Relaxed point defects in Sc2GeSe4 (Fd-3m)

Each is one defect in a periodic cell, named by the atoms that it adds and removes. Nearby atoms may have rearranged, and its site needn't be the most stable one. Unless it was free, the lattice is the bulk crystal's, which may come from another functional.

Sc in place of one Se atom (Ge8Sc17Se31, charge +1), relaxed in r2SCAN+rVV10:
56
Lattice="0 11.2532 0 -11.2532 0 0 0 0 11.2532" pbc="T T T"
Se -8.463 0.056 0.044
Se -11.197 2.794 0.046
Sc -5.67 5.583 0.059
Sc -2.813 8.444 0.148
Se -0.079 8.601 0.072
Se -2.655 11.178 0.073
Sc -11.179 0.078 0.23
Se -2.938 5.738 0.159
Se -5.518 8.314 0.159
Ge -4.251 1.473 1.384
Ge -9.783 7.002 1.383
Ge -8.676 2.578 2.708
Se -5.651 5.604 2.749
Sc -8.021 11.177 2.748
Sc -0.075 3.23 2.751
Se -10.584 0.666 2.884
Sc -3.005 5.624 2.866
Sc -5.629 8.249 2.865
Se -2.942 8.311 2.878
Se -2.692 2.909 2.951
Se -0.23 5.825 2.958
Se -8.345 8.557 2.95
Se -5.428 11.024 2.956
Ge -1.266 9.988 4.072
Sc -8.187 3.067 5.335
Se -8.127 0.001 5.521
Se -11.252 3.126 5.524
Se -5.541 2.725 5.589
Sc -2.757 2.815 5.611
Se -2.723 5.501 5.578
Se -8.53 5.714 5.59
Sc -0.031 5.813 5.644
Sc -8.44 8.499 5.61
Se -5.753 8.53 5.577
Sc -5.44 11.224 5.64
Se -2.694 0.038 5.78
Se -11.215 8.56 5.78
Ge -10.098 1.153 6.963
Ge -4.235 7.02 7.088
Se -8.446 2.81 8.205
Se -5.444 0.098 8.332
Se -2.929 2.653 8.29
Sc -5.619 2.783 8.314
Sc -8.471 5.638 8.314
Se -11.156 5.813 8.335
Se -8.602 8.326 8.289
Se -5.763 5.492 8.517
Sc -0.035 8.477 8.568
Sc -2.78 11.219 8.568
Se -2.716 8.537 8.689
Se -0.111 11.144 8.831
Ge -1.471 4.264 9.797
Ge -6.99 9.783 9.796
Se -5.819 2.888 10.992
Se -8.365 5.436 10.993
Sc -8.489 2.765 11.184

Sc in place of one Se atom (Ge8Sc17Se31, charge +3), loosely relaxed in r2SCAN+rVV10:
56
Lattice="0 11.2532 0 -11.2532 0 0 0 0 11.2532" pbc="T T T"
Sc -11.182 0.07 0.046
Sc -5.462 5.793 0.063
Se -2.751 5.862 0.089
Se -5.395 8.505 0.09
Se -8.457 0.293 0.176
Se -10.961 2.794 0.173
Ge -4.284 1.352 1.348
Ge -9.901 6.972 1.349
Se -11.105 0.149 2.714
Se -5.403 5.855 2.71
Se -2.788 8.467 2.732
Sc -0.301 2.773 2.766
Se -2.885 2.952 2.849
Sc -2.788 5.728 2.806
Sc -5.528 8.469 2.807
Sc -8.48 10.958 2.77
Se -8.302 8.374 2.851
Se -0.049 5.386 2.956
Se -5.868 11.21 2.963
Ge -7.388 3.852 3.716
Ge -1.369 9.886 4.29
Se -0.135 2.758 5.484
Se -2.671 5.484 5.514
Se -5.77 8.584 5.516
Se -8.498 11.12 5.49
Sc -5.729 0.003 5.617
Se -5.798 2.81 5.585
Sc -2.964 2.831 5.56
Sc -11.252 5.525 5.61
Se -8.444 5.453 5.581
Sc -8.422 8.288 5.56
Se -3.068 0.147 5.671
Se -11.107 8.186 5.669
Sc -8.568 2.69 5.895
Ge -4.205 7.049 6.99
Ge -10.137 1.118 7.234
Se -2.942 2.711 8.219
Se -8.542 8.31 8.219
Se -5.665 0.173 8.345
Se -11.082 5.585 8.34
Sc -3.008 0.007 8.375
Sc -5.569 2.915 8.443
Sc -8.34 5.683 8.44
Sc -11.246 8.242 8.373
Se -2.697 8.556 8.497
Se -0.234 11.015 8.54
Se -8.281 2.971 8.554
Se -5.663 5.592 8.572
Ge -1.401 4.193 9.878
Ge -7.062 9.853 9.879
Se -2.61 0.013 11.057
Sc -8.291 2.963 11.125
Se -11.242 8.641 11.057
Se -5.632 3.05 11.16
Se -8.206 5.622 11.158
Sc -2.691 8.565 11.226

Sc in place of one Se atom (Ge8Sc17Se31, charge +5), loosely relaxed in r2SCAN+rVV10:
56
Lattice="0 11.2532 0 -11.2532 0 0 0 0 11.2532" pbc="T T T"
Sc -5.557 5.7 0.031
Sc -2.781 8.474 0.021
Se -8.498 0.202 0.082
Se -11.052 2.752 0.077
Se -2.873 5.772 0.181
Se -5.484 8.386 0.182
Ge -4.268 1.32 1.322
Ge -9.932 6.988 1.323
Se -11.098 0.158 2.657
Sc -0.36 2.752 2.671
Sc -8.503 10.897 2.677
Se -2.901 8.355 2.782
Se -2.914 2.917 2.904
Se -0.036 5.364 2.917
Sc -2.718 5.648 2.876
Se -5.498 5.76 2.856
Se -8.337 8.343 2.909
Sc -5.608 8.54 2.878
Se -5.891 11.223 2.924
Ge -7.063 4.189 3.769
Ge -1.401 9.852 4.234
Se -0.019 2.77 5.391
Se -8.484 11.237 5.399
Sc -5.701 0.029 5.593
Sc -2.835 2.787 5.613
Se -5.712 2.876 5.647
Se -2.626 5.438 5.561
Se -8.378 5.542 5.645
Sc -11.227 5.552 5.588
Sc -8.468 8.419 5.615
Se -5.817 8.629 5.564
Se -3.029 0.109 5.666
Se -11.145 8.223 5.666
Sc -8.458 2.798 5.945
Ge -4.177 7.077 6.961
Ge -10.112 1.144 7.136
Se -5.639 0.241 8.29
Se -2.848 2.682 8.274
Se -11.013 5.609 8.286
Se -8.573 8.4 8.274
Sc -0.031 8.255 8.37
Se -0.219 11.03 8.442
Sc -2.993 11.223 8.371
Se -8.208 3.042 8.513
Sc -5.474 2.958 8.498
Sc -8.296 5.776 8.497
Se -2.739 8.515 8.531
Se -5.61 5.644 8.578
Ge -1.393 4.255 9.851
Ge -6.999 9.861 9.85
Sc -8.379 2.874 11.062
Se -0.075 8.596 11.067
Se -2.654 11.18 11.068
Sc -11.221 0.03 11.235
Se -5.718 2.984 11.191
Se -8.273 5.535 11.189

Sc in place of one Se atom (Ge8Sc17Se31, charge -1), relaxed in r2SCAN+rVV10:
56
Lattice="0 11.2532 0 -11.2532 0 0 0 0 11.2532" pbc="T T T"
Sc -5.594 5.662 0.017
Se -8.373 0.136 0.099
Sc -8.411 2.839 0.081
Se -11.112 2.879 0.098
Se -2.855 5.825 0.063
Se -5.434 8.4 0.068
Sc -2.71 8.55 0.101
Ge -4.205 1.448 1.372
Ge -9.805 7.052 1.371
Se -10.614 0.635 2.719
Se -5.587 5.664 2.687
Sc -0.135 3.214 2.803
Sc -2.957 5.776 2.784
Sc -5.475 8.294 2.79
Se -2.843 8.409 2.753
Sc -8.036 11.113 2.805
Ge -8.741 2.506 2.901
Se -2.804 2.995 2.898
Se -8.256 8.446 2.903
Se -0.2 5.791 3.004
Se -5.461 11.049 3.008
Ge -0.733 10.522 4.613
Se -0.343 3.092 5.54
Se -2.832 5.595 5.522
Se -5.658 8.42 5.531
Se -8.161 10.909 5.54
Sc -3.067 2.894 5.601
Sc -8.361 8.187 5.607
Sc -8.58 2.675 5.734
Se -5.794 2.664 5.671
Se -8.59 5.462 5.674
Sc -0.076 5.712 5.694
Sc -5.543 11.179 5.696
Se -2.888 0.168 5.802
Se -11.088 8.367 5.802
Ge -10.507 0.746 6.2
Ge -4.2 7.05 7.142
Se -3.065 2.758 8.275
Se -8.503 8.188 8.28
Se -5.452 0.065 8.397
Sc -5.754 2.783 8.399
Sc -8.476 5.5 8.401
Se -11.195 5.802 8.397
Se -11.243 0.013 8.502
Sc -2.75 0.07 8.497
Se -8.463 2.79 8.462
Se -5.789 5.471 8.525
Sc -11.19 8.506 8.496
Se -2.598 8.663 8.644
Ge -1.469 4.238 9.795
Ge -7.015 9.786 9.793
Se -5.737 2.966 11.108
Se -8.29 5.515 11.112
Se -2.51 0.03 11.21
Sc -11.062 0.192 11.249
Se -11.23 8.745 11.208

Sc in place of one Se atom (Ge8Sc17Se31, charge -3), relaxed in r2SCAN+rVV10:
56
Lattice="0 11.2532 0 -11.2532 0 0 0 0 11.2532" pbc="T T T"
Sc -11.242 0.075 0.05
Se -5.501 8.441 0.003
Sc -5.58 5.773 0.067
Se -2.851 5.826 0.065
Se -8.567 0.275 0.204
Se -11.094 2.786 0.212
Sc -8.386 2.952 0.362
Ge -4.235 1.479 1.414
Ge -9.848 7.052 1.428
Se -2.869 8.39 2.64
Se -11.187 0.072 2.745
Se -5.533 5.727 2.715
Sc -5.592 8.379 2.667
Sc -8.419 0.154 2.84
Sc -2.877 5.661 2.783
Sc -11.117 2.837 2.943
Se -2.671 2.964 2.921
Se -8.314 8.57 2.861
Se -5.699 11.106 2.898
Ge -8.445 2.816 2.993
Se -0.166 5.54 2.977
Ge -1.389 9.814 4.236
Se -5.682 8.523 5.447
Se -2.703 5.548 5.498
Sc -8.377 8.18 5.52
Se -8.248 11.007 5.462
Sc -5.579 0.048 5.559
Sc -8.547 2.677 5.622
Sc -2.882 2.871 5.571
Sc -11.22 5.542 5.635
Se -2.915 0.195 5.688
Se -5.694 2.763 5.682
Se -0.07 2.857 5.662
Se -8.493 5.498 5.696
Se -11.056 8.245 5.706
Ge -4.213 7.068 7.02
Ge -9.104 0.719 7.748
Se -8.543 8.245 8.195
Se -5.453 0.166 8.277
Se -2.93 2.771 8.253
Sc -2.803 0.085 8.394
Sc -5.598 2.874 8.389
Sc -8.428 5.62 8.413
Se -11.166 5.731 8.381
Sc -11.223 8.428 8.423
Se -5.728 5.562 8.549
Se -2.652 8.638 8.493
Se -0.107 11.165 8.556
Se -8.268 3.009 8.677
Ge -7.601 10.419 9.319
Ge -1.389 4.2 9.892
Se -2.682 0 11.095
Se -5.664 3.018 11.137
Se -8.295 5.647 11.141
Se -0.081 8.611 11.121
Sc -2.841 8.534 11.202

Sc in place of one Se atom (Ge8Sc17Se31, charge +4, atomic moments summing to 0.7 μB), relaxed in r2SCAN+rVV10:
56
Lattice="0 11.2532 0 -11.2532 0 0 0 0 11.2532" pbc="T T T"
Sc -2.771 8.483 0.017
Se -8.501 0.211 0.091
Se -11.043 2.752 0.089
Sc -5.535 5.722 0.06
Se -2.847 5.786 0.171
Se -5.469 8.409 0.172
Ge -4.285 1.336 1.339
Ge -9.917 6.97 1.34
Se -11.091 0.162 2.655
Sc -0.359 2.761 2.683
Sc -8.492 10.897 2.684
Se -5.479 5.777 2.838
Se -2.861 8.393 2.781
Se -2.912 2.934 2.899
Se -0.048 5.37 2.924
Sc -2.754 5.679 2.871
Se -8.319 8.345 2.9
Sc -5.575 8.502 2.871
Se -5.884 11.208 2.926
Ge -7.131 4.123 3.781
Ge -1.375 9.879 4.25
Se -0.022 2.78 5.396
Se -8.474 11.233 5.398
Sc -5.701 0.035 5.595
Sc -2.842 2.793 5.609
Se -5.679 2.878 5.623
Se -2.618 5.445 5.558
Sc -11.219 5.552 5.594
Se -8.376 5.575 5.622
Sc -8.461 8.412 5.61
Se -5.809 8.637 5.559
Se -3.031 0.118 5.677
Se -11.136 8.223 5.676
Sc -8.447 2.807 5.864
Ge -4.2 7.055 6.962
Ge -10.108 1.146 7.154
Se -5.637 0.226 8.297
Se -2.869 2.675 8.268
Se -11.029 5.616 8.295
Se -8.58 8.383 8.268
Sc -0.044 8.276 8.385
Sc -2.976 11.21 8.387
Sc -5.504 2.946 8.472
Se -8.239 3.014 8.497
Sc -8.309 5.749 8.471
Se -2.761 8.493 8.528
Se -0.253 10.999 8.504
Se -5.625 5.63 8.594
Ge -1.391 4.239 9.848
Ge -7.015 9.863 9.847
Sc -8.37 2.884 11.047
Se -0.067 8.584 11.085
Se -2.668 11.187 11.087
Sc -11.233 0.02 11.221
Se -5.713 2.996 11.179
Se -8.26 5.541 11.178

Sc in place of one Se atom (Ge8Sc17Se31, charge +2, atomic moments summing to 0.5 μB), relaxed in r2SCAN+rVV10:
56
Lattice="0 11.2532 0 -11.2532 0 0 0 0 11.2532" pbc="T T T"
Se -8.478 0.225 0.09
Se -11.033 2.776 0.09
Se -0.125 8.528 0.118
Se -2.726 11.128 0.117
Sc -11.222 0.033 0.209
Se -2.971 5.67 0.205
Se -5.584 8.284 0.202
Sc -2.892 8.361 0.237
Ge -4.278 1.414 1.436
Ge -9.84 6.976 1.437
Ge -7.853 3.402 2.588
Sc -8.243 0.039 2.745
Sc -11.216 3.013 2.746
Se -5.899 5.357 2.696
Se -10.867 0.389 2.875
Sc -3.038 5.42 2.893
Se -0.275 5.64 2.927
Se -3.165 8.091 2.939
Sc -5.835 8.217 2.891
Se -5.616 10.981 2.926
Se -2.572 2.761 2.957
Se -8.494 8.684 2.956
Ge -1.414 9.838 4.075
Sc -8.009 3.243 5.364
Se -8.222 0.246 5.461
Se -11.01 3.032 5.463
Se -5.406 2.736 5.57
Sc -2.659 2.706 5.637
Se -2.674 5.364 5.585
Se -8.518 5.847 5.57
Sc -0.013 5.762 5.615
Sc -8.547 8.592 5.636
Se -5.891 8.581 5.583
Sc -5.492 11.242 5.614
Se -0.036 8.498 5.796
Se -2.755 11.217 5.794
Ge -4.188 7.066 6.992
Ge -9.979 1.275 7.13
Se -8.259 2.995 8.187
Se -5.508 0.127 8.309
Se -2.794 2.606 8.303
Sc -5.474 2.844 8.285
Se -11.125 5.745 8.309
Sc -8.408 5.78 8.284
Se -8.646 8.459 8.302
Se -5.667 5.585 8.446
Sc -0.103 8.41 8.596
Sc -2.843 11.148 8.594
Se -2.8 8.451 8.753
Se -0.213 11.04 8.834
Ge -1.4 4.239 9.862
Ge -7.016 9.855 9.863
Se -5.673 2.906 10.91
Se -8.348 5.583 10.909
Sc -8.329 2.928 11.062
Sc -5.674 5.581 11.218

Sc in place of one Se atom (Ge8Sc17Se31, charge -2, atomic moments summing to 0.6 μB), relaxed in r2SCAN+rVV10:
56
Lattice="0 11.2532 0 -11.2532 0 0 0 0 11.2532" pbc="T T T"
Se -5.522 8.447 0.006
Sc -11.244 0.091 0.065
Sc -5.587 5.771 0.063
Se -2.858 5.822 0.069
Se -8.549 0.273 0.204
Se -11.086 2.8 0.213
Sc -8.377 2.954 0.3
Ge -4.245 1.486 1.405
Ge -9.855 7.057 1.415
Se -5.542 5.714 2.716
Sc -5.602 8.368 2.675
Se -2.882 8.388 2.664
Se -11.131 0.126 2.753
Sc -8.373 0.115 2.828
Sc -2.885 5.658 2.793
Sc -11.155 2.879 2.935
Se -2.67 2.958 2.919
Se -8.326 8.573 2.873
Se -5.681 11.096 2.898
Ge -8.433 2.82 2.98
Se -0.165 5.569 2.976
Ge -1.363 9.832 4.206
Se -2.699 5.536 5.509
Sc -8.397 8.201 5.525
Se -5.706 8.532 5.457
Se -8.274 11.044 5.469
Sc -5.57 0.045 5.557
Sc -8.545 2.666 5.612
Sc -2.866 2.859 5.571
Sc -11.22 5.549 5.645
Se -2.898 0.166 5.69
Se -5.686 2.754 5.656
Se -0.045 2.849 5.663
Se -8.498 5.504 5.682
Se -11.084 8.267 5.721
Ge -4.224 7.065 7.015
Ge -9.049 0.66 7.809
Se -8.556 8.25 8.207
Se -5.454 0.159 8.278
Se -2.931 2.763 8.25
Sc -2.794 0.083 8.394
Sc -5.598 2.882 8.365
Sc -8.439 5.621 8.394
Se -11.17 5.734 8.384
Sc -11.244 8.427 8.431
Se -5.743 5.562 8.543
Se -2.669 8.639 8.502
Se -8.29 2.991 8.642
Se -0.08 11.178 8.566
Ge -7.537 10.358 9.367
Ge -1.396 4.204 9.894
Se -2.687 0.006 11.104
Se -5.671 3.017 11.11
Se -8.302 5.635 11.128
Se -0.101 8.623 11.137
Sc -2.863 8.532 11.212

Ge in place of one Se atom (Ge9Sc16Se31, charge -2), relaxed in r2SCAN+rVV10:
56
Lattice="0 11.2532 0 -11.2532 0 0 0 0 11.2532" pbc="T T T"
Sc -11.24 0.021 0.009
Sc -5.624 5.628 0.002
Sc -2.802 8.46 -0.001
Se -8.537 0.116 0.108
Se -11.136 2.723 0.107
Sc -8.411 2.84 0.104
Se -2.909 5.748 0.087
Se -5.513 8.343 0.086
Ge -4.237 1.427 1.425
Ge -9.827 7.017 1.423
Se -11.132 0.129 2.692
Se -5.524 5.732 2.671
Se -2.931 8.333 2.692
Sc -8.41 0.109 2.829
Ge -8.484 2.77 2.768
Sc -11.146 2.851 2.828
Sc -2.853 5.621 2.791
Sc -5.643 8.401 2.789
Se -2.689 2.92 2.906
Se -0.16 5.565 2.941
Se -8.346 8.564 2.912
Se -5.7 11.091 2.935
Ge -7.109 4.148 4.138
Ge -1.398 9.855 4.194
Se -0.16 2.946 5.549
Se -2.737 5.52 5.507
Se -5.739 8.517 5.504
Se -8.313 11.094 5.548
Sc -2.858 2.805 5.596
Sc -0.009 5.636 5.629
Sc -8.453 8.395 5.605
Sc -5.621 11.246 5.62
Se -2.909 0.095 5.74
Se -5.538 2.678 5.711
Se -8.578 5.717 5.716
Se -11.16 8.345 5.752
Ge -9.823 1.43 6.996
Ge -4.232 7.025 7.028
Se -5.493 0.095 8.328
Se -2.937 2.699 8.304
Se -11.159 5.759 8.338
Se -8.554 8.315 8.315
Sc -2.794 0.004 8.446
Sc -5.646 2.798 8.396
Sc -8.453 5.605 8.401
Se -5.745 5.506 8.526
Sc -11.25 8.46 8.455
Se -8.338 2.913 8.565
Se -2.691 8.563 8.562
Se -0.092 11.163 8.551
Ge -1.41 4.2 9.835
Ge -7.053 9.848 9.834
Se -5.693 2.934 11.099
Se -8.315 5.556 11.1
Se -2.698 11.164 11.149
Se -0.098 8.562 11.157

Ge in place of one Se atom (Ge9Sc16Se31, charge -1, atomic moments summing to 0.7 μB), relaxed in r2SCAN+rVV10:
56
Lattice="0 11.2532 0 -11.2532 0 0 0 0 11.2532" pbc="T T T"
Sc -11.223 0.035 0.02
Sc -5.636 5.617 0.007
Se -8.522 0.127 0.128
Se -11.126 2.736 0.127
Sc -8.404 2.848 0.062
Se -2.92 5.751 0.104
Se -5.509 8.333 0.102
Ge -4.242 1.414 1.413
Ge -9.841 7.012 1.411
Se -11.133 0.127 2.712
Ge -8.51 2.747 2.744
Se -5.566 5.689 2.738
Se -2.934 8.328 2.694
Sc -8.407 0.062 2.847
Sc -11.193 2.853 2.847
Sc -2.846 5.615 2.812
Sc -5.648 8.408 2.81
Se -2.712 2.92 2.901
Se -0.162 5.553 2.947
Se -8.343 8.542 2.905
Se -5.708 11.09 2.944
Ge -7.15 4.106 4.099
Ge -1.401 9.852 4.211
Se -2.721 5.542 5.516
Se -5.716 8.534 5.513
Sc -5.635 0.009 5.619
Sc -2.867 2.84 5.589
Se -0.167 2.939 5.554
Sc -11.246 5.622 5.625
Sc -8.418 8.387 5.595
Se -8.319 11.087 5.554
Se -2.93 0.13 5.726
Se -5.576 2.741 5.68
Se -8.513 5.679 5.684
Se -11.125 8.325 5.736
Ge -9.836 1.418 6.996
Ge -4.218 7.04 7.045
Se -5.507 0.112 8.325
Se -2.954 2.725 8.294
Se -11.142 5.746 8.332
Se -8.529 8.299 8.3
Sc -2.802 0.028 8.433
Sc -5.659 2.82 8.398
Sc -8.432 5.594 8.401
Sc -11.226 8.453 8.44
Se -8.347 2.905 8.55
Se -5.739 5.513 8.545
Se -2.675 8.579 8.553
Se -0.086 11.168 8.55
Ge -1.412 4.204 9.842
Ge -7.051 9.845 9.84
Se -5.695 2.934 11.096
Se -8.317 5.556 11.098
Se -0.084 8.572 11.149
Se -2.687 11.176 11.144
Sc -2.793 8.466 11.251

Sc in place of one Ge atom (Ge15Sc33Se64, charge +1), relaxed in r2SCAN+rVV10:
112
Lattice="-11.2532 0 11.2532 0 11.2532 11.2532 -11.2532 11.2532 0" pbc="T T T"
Sc -5.627 5.628 0.004
Se -5.524 5.731 2.703
Se -11.135 11.376 2.711
Sc -0.028 2.822 2.822
Sc -2.826 5.627 2.808
Sc -5.626 8.432 2.807
Sc -8.436 11.225 2.821
Se -2.712 2.921 2.924
Se -8.334 8.545 2.924
Ge -7.037 4.213 4.221
Ge -12.662 9.842 4.22
Se -2.712 5.515 5.516
Se -5.742 8.543 5.515
Se -8.337 11.135 5.519
Se -11.374 14.175 5.517
Sc -11.252 5.626 5.632
Sc -0.026 5.617 5.618
Sc -8.45 8.43 5.632
Sc -5.638 11.222 5.619
Sc -16.882 11.253 5.632
Sc -14.076 14.058 5.631
Se -5.522 2.697 5.74
Se -8.552 5.728 5.735
Se -11.152 8.329 5.738
Se -14.175 11.35 5.735
Ge -4.22 7.035 7.038
Ge -9.856 12.652 7.038
Se -11.157 5.725 8.34
Se -8.554 8.329 8.336
Se -16.778 11.348 8.34
Se -5.528 11.374 8.318
Se -14.177 13.949 8.335
Se -11.137 16.976 8.318
Sc -8.45 5.626 8.434
Sc -11.257 8.432 8.441
Sc -14.071 11.245 8.442
Sc -2.823 11.257 8.433
Sc -16.881 14.057 8.44
Se -8.333 2.921 8.55
Se -5.741 5.515 8.546
Se -13.961 8.542 8.549
Se -11.364 11.141 8.547
Sc -5.639 14.075 8.465
Sc -8.437 16.871 8.46
Se -2.704 8.55 8.55
Se -8.336 14.174 8.554
Ge -12.666 4.208 9.848
Ge -18.295 9.839 9.849
Ge -7.035 9.841 9.847
Ge -12.664 15.465 9.848
Se -8.336 5.521 11.137
Se -11.366 8.542 11.144
Se -13.963 11.141 11.146
Se -2.704 11.142 11.141
Se -16.993 14.177 11.142
Se -5.743 14.175 11.146
Se -8.335 16.769 11.145
Se -11.367 19.805 11.139
Sc -8.434 2.823 11.232
Sc -5.637 5.619 11.23
Sc -14.069 8.433 11.252
Sc -11.257 11.245 11.253
Sc -22.502 11.258 11.259
Sc -8.448 14.059 11.257
Sc -14.075 19.686 11.259
Se -11.13 2.705 11.379
Se -14.173 5.728 11.355
Se -16.772 8.33 11.357
Se -5.524 8.314 11.38
Se -19.798 11.377 11.376
Se -8.551 11.351 11.357
Se -11.151 13.949 11.36
Se -14.191 16.98 11.374
Ge -9.854 7.034 12.656
Ge -15.472 12.653 12.654
Ge -4.219 12.653 12.654
Ge -9.855 18.29 12.654
Se -14.175 8.33 13.956
Se -11.156 11.348 13.961
Se -19.768 13.996 13.998
Se -8.556 13.953 13.958
Se -16.817 16.946 13.999
Se -14.196 19.568 13.963
Sc -5.639 8.458 14.075
Sc -8.448 11.255 14.064
Sc -11.256 14.057 14.063
Sc -14.047 16.872 14.073
Se -11.375 5.521 14.173
Se -8.336 8.553 14.172
Se -16.991 11.138 14.174
Se -5.74 11.146 14.177
Se -13.958 14.176 14.175
Se -11.363 16.769 14.176
Ge -12.666 9.839 15.479
Sc -18.288 15.463 15.474
Se -8.336 11.143 16.77
Se -11.366 14.174 16.769
Se -13.955 16.773 16.771
Se -16.992 19.806 16.771
Sc -8.433 8.453 16.868
Sc -14.047 14.076 16.87
Se -19.764 16.943 16.945
Se -11.128 8.311 16.982
Se -14.193 11.377 16.983
Se -16.813 13.992 16.952
Ge -9.854 12.654 18.291
Ge -15.472 18.288 18.289
Se -14.196 13.958 19.566
Se -19.8 19.566 19.563
Sc -22.503 19.684 19.684
Se -11.366 11.141 19.802
Se -16.991 16.773 19.806
